Relaxed surfaces of Fe13Ge3 (Pm-3m)

Miller indices refer to the conventional cell with roughly a = 5.8 Å. A slab's termination, or an adsorbate's site, needn't be the most stable one. Unless it was free, the lattice is the bulk crystal's, which may come from another functional.

A (110) slab with N added as an adsorbate (78 Fe, 18 Ge and 1 N atoms, net moment 181.6 μB), relaxed in RPBE with the first 48 atoms held:
97
Lattice="5.7993 8.2014 0 -5.7993 8.2014 0 0 0 24.4177" pbc="T T F"
Ge -2.9 8.201 5.609
Ge 2.9 8.201 5.609
Fe -2.9 4.101 5.838
Fe 2.9 4.101 5.838
Fe -4.311 6.132 5.829
Fe -1.488 6.132 5.829
Fe 1.488 6.132 5.829
Fe 4.311 6.132 5.829
Fe -4.311 10.271 5.829
Fe -1.488 10.271 5.829
Fe 1.488 10.271 5.829
Fe 4.311 10.271 5.829
Fe 0 0 5.864
Fe 0 4.101 5.901
Fe 0 8.201 5.864
Fe 0 12.302 5.901
Fe -1.472 4.101 7.839
Fe 1.472 4.101 7.839
Fe -1.472 12.302 7.839
Fe 1.472 12.302 7.839
Ge 0 2.051 7.884
Fe -2.9 6.154 7.879
Ge 0 6.15 7.884
Fe 2.9 6.154 7.879
Fe -4.317 8.201 7.851
Fe -1.482 8.201 7.851
Fe 1.482 8.201 7.851
Fe 4.317 8.201 7.851
Fe -2.9 10.249 7.879
Fe 2.9 10.249 7.879
Ge 0 10.252 7.884
Ge 0 14.352 7.884
Fe 0 0 9.921
Ge -2.9 4.101 9.921
Fe 0 4.101 9.921
Ge 2.9 4.101 9.921
Fe -4.331 6.177 9.921
Fe -1.468 6.177 9.921
Fe 1.468 6.177 9.921
Fe 4.331 6.177 9.921
Fe -2.9 8.201 9.921
Fe 0 8.201 9.921
Fe 2.9 8.201 9.921
Fe -4.331 10.226 9.921
Fe -1.468 10.226 9.921
Fe 1.468 10.226 9.921
Fe 4.331 10.226 9.921
Fe 0 12.302 9.921
Fe -4.359 8.201 11.915
Fe -1.44 8.201 11.916
Fe 1.475 8.201 11.891
Fe 4.325 8.201 11.891
Ge -0.005 2.059 12.005
Fe -1.473 4.118 12.008
Fe 1.474 4.084 12.008
Ge 0.005 6.143 12.005
Fe 2.9 6.132 11.965
Fe -2.9 6.167 11.991
Fe -2.9 10.236 11.991
Ge 0.005 10.26 12.005
Fe 2.9 10.271 11.965
Fe -1.473 12.285 12.008
Fe 1.474 12.319 12.008
Ge -0.005 14.344 12.005
Ge -2.901 8.201 13.891
Ge 2.9 8.201 13.918
Fe 0 4.101 14.023
Fe -2.899 4.162 14.042
Fe 1.495 6.097 14.042
Fe 4.305 6.097 14.043
Fe 0.078 8.201 13.963
Fe 5.722 8.201 13.962
Fe 1.495 10.306 14.042
Fe 4.305 10.306 14.043
Fe -2.899 12.241 14.042
Fe 0 12.302 14.023
Fe -4.362 6.175 14.122
Fe -1.438 6.176 14.122
Fe -4.362 10.228 14.122
Fe -1.438 10.227 14.122
Fe 1.493 4.004 16.049
Fe -1.492 4.198 16.049
Fe 2.9 6.079 16.03
Fe 1.543 8.201 16.011
Fe 4.259 8.201 16.01
Fe 2.9 10.323 16.03
Fe -1.492 12.205 16.049
Fe 1.493 12.399 16.049
Fe -2.901 6.291 16.09
Fe -4.61 8.201 16.064
Fe -1.187 8.201 16.065
Fe -2.901 10.111 16.09
Ge -0.142 2.079 16.246
Ge 0.144 6.122 16.246
Ge 0.144 10.281 16.246
Ge -0.142 14.323 16.246
N -2.899 8.201 16.693

A (110) slab with N added as an adsorbate (78 Fe, 18 Ge and 1 N atoms, net moment 181.4 μB), relaxed in RPBE with the first 48 atoms held:
97
Lattice="5.7993 8.2014 0 -5.7993 8.2014 0 0 0 24.4177" pbc="T T F"
Ge 0 2.059 5.681
Ge 0 6.143 5.681
Ge 0 10.26 5.681
Ge 0 14.344 5.681
Fe -1.474 4.101 5.906
Fe 1.474 4.101 5.906
Fe -2.9 6.166 5.88
Fe 2.9 6.166 5.88
Fe -4.376 8.201 5.883
Fe -1.424 8.201 5.883
Fe 1.424 8.201 5.883
Fe 4.376 8.201 5.883
Fe -2.9 10.236 5.88
Fe 2.9 10.236 5.88
Fe -1.474 12.302 5.906
Fe 1.474 12.302 5.906
Fe 0 0 7.936
Fe -1.458 2.077 7.863
Fe 1.458 2.077 7.863
Fe -2.9 4.101 7.899
Fe 0 4.101 7.92
Fe 2.9 4.101 7.899
Fe -1.458 6.124 7.863
Fe 1.458 6.124 7.863
Ge -2.9 8.201 7.92
Fe 0 8.201 7.936
Ge 2.9 8.201 7.92
Fe -1.458 10.279 7.863
Fe 1.458 10.279 7.863
Fe 0 12.302 7.92
Fe -1.458 14.326 7.863
Fe 1.458 14.326 7.863
Ge 0 2.05 9.947
Fe -1.468 4.101 9.921
Fe 1.468 4.101 9.921
Fe -2.9 6.151 9.947
Ge 0 6.151 9.947
Fe 2.9 6.151 9.947
Fe -2.9 10.252 9.947
Ge 0 10.252 9.947
Fe 2.9 10.252 9.947
Fe -1.468 12.302 9.921
Fe 1.468 12.302 9.921
Ge 0 14.353 9.947
Fe -4.331 8.201 9.973
Fe -1.468 8.201 9.973
Fe 1.468 8.201 9.973
Fe 4.331 8.201 9.973
Fe 0.002 0.008 12.005
Ge -2.874 4.105 12.033
Fe -0.009 4.105 12.033
Ge 2.9 4.105 11.983
Fe -4.324 6.178 11.987
Fe -1.47 6.182 12.017
Fe 1.47 6.184 11.991
Fe 4.326 6.188 11.971
Fe -2.902 8.199 12.002
Fe 0.002 8.201 12.005
Fe 2.898 8.212 12.002
Fe -4.329 10.226 11.991
Fe -1.474 10.222 11.971
Fe 1.476 10.233 11.988
Fe 4.329 10.228 12.016
Fe -0.009 12.306 11.966
Fe 2.93 6.17 14.023
Fe -1.484 8.174 14.05
Fe -2.87 10.246 14.023
Ge -0.02 10.247 13.995
Fe -1.469 12.309 14.041
Fe 1.427 12.309 14.04
Ge -0.02 14.372 13.995
Ge 0.042 2.059 14.051
Fe 1.506 4.108 14.08
Fe -2.938 6.151 14.052
Ge 0.042 6.157 14.051
Fe -4.311 8.205 14.073
Fe 1.489 8.212 14.073
Fe 4.316 8.243 14.05
Fe 2.862 10.267 14.053
Fe -1.453 4.108 14.233
Fe -0.049 0.102 16.038
Fe -0.049 8.117 16.037
Fe -0.049 12.31 15.986
Fe -1.474 2.211 16.06
Fe 0.367 4.11 16.138
Fe -1.476 6.008 16.06
Fe 1.602 6.19 16.097
Fe 4.349 6.18 16.087
Fe -4.198 10.232 16.098
Fe -1.451 10.24 16.087
Fe 1.382 10.211 16.111
Fe -2.811 12.311 16.079
Fe 2.565 12.311 16.1
Fe 1.381 14.411 16.111
Ge -2.816 8.126 16.287
Ge 2.985 8.295 16.287
N -1.43 4.11 16.442

A (110) slab with N added as an adsorbate (78 Fe, 18 Ge and 1 N atoms, net moment 182.3 μB), relaxed in RPBE with the first 48 atoms held:
97
Lattice="5.7993 8.2014 0 -5.7993 8.2014 0 0 0 24.4177" pbc="T T F"
Ge 0 2.059 5.681
Ge 0 6.143 5.681
Ge 0 10.26 5.681
Ge 0 14.344 5.681
Fe -1.474 4.101 5.906
Fe 1.474 4.101 5.906
Fe -2.9 6.166 5.88
Fe 2.9 6.166 5.88
Fe -4.376 8.201 5.883
Fe -1.424 8.201 5.883
Fe 1.424 8.201 5.883
Fe 4.376 8.201 5.883
Fe -2.9 10.236 5.88
Fe 2.9 10.236 5.88
Fe -1.474 12.302 5.906
Fe 1.474 12.302 5.906
Fe 0 0 7.936
Fe -1.458 2.077 7.863
Fe 1.458 2.077 7.863
Fe -2.9 4.101 7.899
Fe 0 4.101 7.92
Fe 2.9 4.101 7.899
Fe -1.458 6.124 7.863
Fe 1.458 6.124 7.863
Ge -2.9 8.201 7.92
Fe 0 8.201 7.936
Ge 2.9 8.201 7.92
Fe -1.458 10.279 7.863
Fe 1.458 10.279 7.863
Fe 0 12.302 7.92
Fe -1.458 14.326 7.863
Fe 1.458 14.326 7.863
Ge 0 2.05 9.947
Fe -1.468 4.101 9.921
Fe 1.468 4.101 9.921
Fe -2.9 6.151 9.947
Ge 0 6.151 9.947
Fe 2.9 6.151 9.947
Fe -2.9 10.252 9.947
Ge 0 10.252 9.947
Fe 2.9 10.252 9.947
Fe -1.468 12.302 9.921
Fe 1.468 12.302 9.921
Ge 0 14.353 9.947
Fe -4.331 8.201 9.973
Fe -1.468 8.201 9.973
Fe 1.468 8.201 9.973
Fe 4.331 8.201 9.973
Fe 0 0.003 12.014
Ge -2.877 4.111 12.005
Fe 0 4.113 12.002
Ge 2.877 4.111 12.005
Fe -4.317 6.187 12.006
Fe -1.475 6.196 11.989
Fe 1.475 6.196 11.989
Fe 4.317 6.187 12.006
Fe -2.901 8.215 12.003
Fe 0 8.22 11.996
Fe 2.901 8.215 12.003
Fe -4.341 10.232 12.002
Fe -1.475 10.245 11.979
Fe 1.475 10.245 11.979
Fe 4.341 10.232 12.002
Fe 0 12.32 11.99
Ge 0 6.194 14.004
Fe -1.475 8.239 14.045
Fe 1.475 8.239 14.045
Fe -2.896 10.27 14.026
Ge 0 10.294 14.004
Fe 2.896 10.27 14.026
Ge 0 14.368 14.038
Ge 0 2.041 14.07
Fe -1.435 4.109 14.107
Fe 1.435 4.109 14.107
Fe -2.871 6.172 14.063
Fe 2.871 6.172 14.063
Fe -4.302 8.206 14.076
Fe 4.302 8.206 14.076
Fe -1.485 12.334 14.067
Fe 1.485 12.334 14.067
Fe 0 8.253 16.034
Fe 0 12.326 16.003
Fe 0 3.906 16.118
Fe -4.31 6.141 16.104
Fe -1.421 6.063 16.146
Fe 1.421 6.063 16.146
Fe 4.31 6.141 16.104
Fe -4.248 10.211 16.099
Fe 4.248 10.211 16.099
Fe -1.466 10.278 16.07
Fe 1.466 10.278 16.07
Fe -2.894 12.298 16.065
Fe 2.894 12.298 16.065
Fe 0 16.385 16.051
Ge -2.808 8.146 16.29
Ge 2.808 8.146 16.29
N 0 5.421 17.075

A (110) slab (78 Fe and 18 Ge atoms, net moment 183.5 μB), relaxed in RPBE with the first 48 atoms held:
96
Lattice="5.7993 8.2014 0 -5.7993 8.2014 0 0 0 24.4177" pbc="T T F"
Ge 0 2.059 5.681
Ge 0 6.143 5.681
Ge 0 10.26 5.681
Ge 0 14.344 5.681
Fe -1.474 4.101 5.906
Fe 1.474 4.101 5.906
Fe -2.9 6.166 5.88
Fe 2.9 6.166 5.88
Fe -4.376 8.201 5.883
Fe -1.424 8.201 5.883
Fe 1.424 8.201 5.883
Fe 4.376 8.201 5.883
Fe -2.9 10.236 5.88
Fe 2.9 10.236 5.88
Fe -1.474 12.302 5.906
Fe 1.474 12.302 5.906
Fe 0 0 7.936
Fe -1.458 2.077 7.863
Fe 1.458 2.077 7.863
Fe -2.9 4.101 7.899
Fe 0 4.101 7.92
Fe 2.9 4.101 7.899
Fe -1.458 6.124 7.863
Fe 1.458 6.124 7.863
Ge -2.9 8.201 7.92
Fe 0 8.201 7.936
Ge 2.9 8.201 7.92
Fe -1.458 10.279 7.863
Fe 1.458 10.279 7.863
Fe 0 12.302 7.92
Fe -1.458 14.326 7.863
Fe 1.458 14.326 7.863
Ge 0 2.05 9.947
Fe -1.468 4.101 9.921
Fe 1.468 4.101 9.921
Fe -2.9 6.151 9.947
Ge 0 6.151 9.947
Fe 2.9 6.151 9.947
Fe -2.9 10.252 9.947
Ge 0 10.252 9.947
Fe 2.9 10.252 9.947
Fe -1.468 12.302 9.921
Fe 1.468 12.302 9.921
Ge 0 14.353 9.947
Fe -4.331 8.201 9.973
Fe -1.468 8.201 9.973
Fe 1.468 8.201 9.973
Fe 4.331 8.201 9.973
Fe 0.001 4.095 11.997
Fe -4.329 6.175 11.99
Fe -1.47 6.174 11.991
Fe 1.47 6.175 11.991
Fe 4.33 6.175 11.989
Fe -2.899 8.196 12.009
Fe 0 8.195 12.011
Fe 2.9 8.196 12.008
Fe -4.329 10.218 11.992
Fe -1.471 10.217 11.991
Fe 1.469 10.218 11.989
Fe 4.331 10.218 11.99
Ge -2.899 12.298 12
Fe 0 12.297 11.994
Ge 2.899 12.296 12
Fe 0 16.398 12.011
Ge 0.001 2.044 14.028
Fe -2.9 6.142 14.036
Ge 0.001 6.136 14.028
Fe 2.901 6.142 14.035
Fe -2.898 10.24 14.037
Ge 0 10.243 14.025
Fe 2.899 10.241 14.033
Ge 0 14.34 14.024
Fe -1.472 4.091 14.077
Fe 1.474 4.09 14.08
Fe -4.316 8.192 14.078
Fe -1.482 8.19 14.079
Fe 1.485 8.191 14.076
Fe 4.316 8.193 14.077
Fe -1.471 12.292 14.077
Fe 1.473 12.292 14.077
Fe -0.001 4.087 16.022
Fe 0.001 12.288 16.016
Fe -4.312 6.122 16.082
Fe -1.491 6.12 16.08
Fe 1.492 6.116 16.08
Fe 4.312 6.119 16.08
Fe 0.006 8.184 16.066
Fe -4.309 10.258 16.083
Fe -1.486 10.255 16.083
Fe 1.491 10.258 16.079
Fe 4.306 10.26 16.078
Fe -2.897 12.288 16.08
Fe 2.896 12.291 16.08
Fe -0.003 16.394 16.066
Ge -2.9 8.187 16.323
Ge 2.901 8.188 16.321
